Relaxed crystal structures

Ag2HfO3 (Immm), relaxed in r2SCAN:
{"group": "Immm", "cell": {"a": 3.221, "b": 4.212, "c": 11.712}, "sites": [["Ag", "4i", 0, 0, 0.3025], ["Hf", "2b", 0, 0.5, 0.5], ["O", "2c", 0.5, 0.5, 0], ["O", "4i", 0, 0, 0.1153]]}

Ag2HfO3 (P63), relaxed in r2SCAN:
{"group": "P6_3", "cell": {"a": 5.7, "c": 12.771}, "sites": [["Hf", "2a", 0, 0, 0.25], ["Hf", "2b", "1/3", "2/3", 0.2471], ["Ag", "2b", "2/3", "1/3", 0.3431], ["Ag", "6c", 0.3005, 0.3301, 0.5064], ["O", "6c", 0.2616, 0.3355, 0.3435], ["O", "6c", 0.0545, 0.3321, 0.165]]}

Ag2HfO3 (P212121), relaxed in r2SCAN:
{"group": "P2_12_12_1", "cell": {"a": 5.704, "b": 9.917, "c": 12.778}, "sites": [["Hf", "4a", 0.7549, -0.0029, 0.2491], ["Hf", "4a", 0.752, 0.3301, 0.2447], ["Ag", "4a", 0.2536, 0.1614, 0.329], ["Ag", "4a", 0.905, 0.1541, 0.5009], ["Ag", "4a", 0.4323, 0.9904, 0.5055], ["Ag", "4a", 0.9129, 0.8406, 0.5019], ["O", "4a", 0.8492, 0.1657, 0.3398], ["O", "4a", 0.4499, 0.3634, 0.3374], ["O", "4a", 0.4545, 0.9617, 0.343], ["O", "4a", 0.6458, 0.1621, 0.162], ["O", "4a", 0.0487, 0.365, 0.1581], ["O", "4a", 0.0548, 0.9644, 0.1634]]}

Ag2HfO3 (Cm), relaxed in r2SCAN:
{"group": "Cm", "cell": {"a": 5.698, "b": 9.892, "c": 6.68, "beta": 106.53}, "sites": [["Ag", "2a", 0.061, 0, 0.18], ["Hf", "4b", -0.0051, 0.3339, -0.0128], ["Ag", "2a", 0.5311, 0, 0.5047], ["Ag", "4b", 0.9876, 0.1883, 0.5002], ["O", "2a", 0.4674, 0, 0.1788], ["O", "4b", 0.8562, 0.2014, 0.1753], ["O", "2a", 0.548, 0, 0.8192], ["O", "4b", 0.1342, 0.1952, 0.8209]]}

Ag2HfO3 (P63cm), relaxed in r2SCAN:
{"group": "P6_3cm", "cell": {"a": 5.719, "c": 12.909}, "sites": [["Hf", "4b", "1/3", "2/3", 0], ["Ag", "2a", 0, 0, 0.1089], ["Ag", "6c", 0.3925, 0, 0.2559], ["O", "6c", 0.4015, 0, 0.0939], ["O", "6c", 0.5998, 0, 0.9162]]}

NaAg3Hf2O6 (P6322), relaxed in r2SCAN:
{"group": "P6_322", "cell": {"a": 5.668, "c": 12.589}, "sites": [["Na", "2c", "1/3", "2/3", 0.25], ["Ag", "6g", 0.6748, 0, 0], ["Hf", "2b", 0, 0, 0.25], ["Hf", "2d", "1/3", "2/3", 0.75], ["O", "12i", 0.0409, 0.3337, 0.6639]]}

Ag3CuHf2O6 (P63), relaxed in r2SCAN:
{"group": "P6_3", "cell": {"a": 5.59, "c": 12.817}, "sites": [["Hf", "2a", 0, 0, 0.25], ["Hf", "2b", "1/3", "2/3", 0.2486], ["Cu", "2b", "2/3", "1/3", 0.3451], ["Ag", "6c", 0.3232, 0.3283, 0.5048], ["O", "6c", 0.3036, 0.3349, 0.3403], ["O", "6c", 0.0551, 0.3325, 0.1648]]}

Ag2HfO3 (R3), relaxed in r2SCAN:
{"group": "R3", "cell": {"a": 5.712, "c": 18.524}, "sites": [["Hf", "3a", 0, 0, 0.3285], ["Hf", "3a", 0, 0, 0.6666], ["Ag", "3a", 0, 0, 0.0864], ["Ag", "9b", 0.5561, 1.001, 0.1697], ["O", "9b", 0.4029, -0.0018, 0.064], ["O", "9b", 0.6088, 0.0017, 0.9399]]}

Ag2HfO3 (R-3c), relaxed in r2SCAN:
{"group": "R-3c", "cell": {"a": 5.698, "c": 76.371}, "sites": [["Ag", "12c", 0, 0, 0.019], ["Ag", "18d", 0.5, 0, 0], ["Ag", "18e", 0.3226, 0, 0.25], ["Hf", "12c", 0, 0, 0.124], ["Hf", "12c", 0, 0, 0.2094], ["O", "36f", 0.0004, 0.3982, 0.4735], ["O", "36f", 0.0008, 0.3963, 0.5566]]}
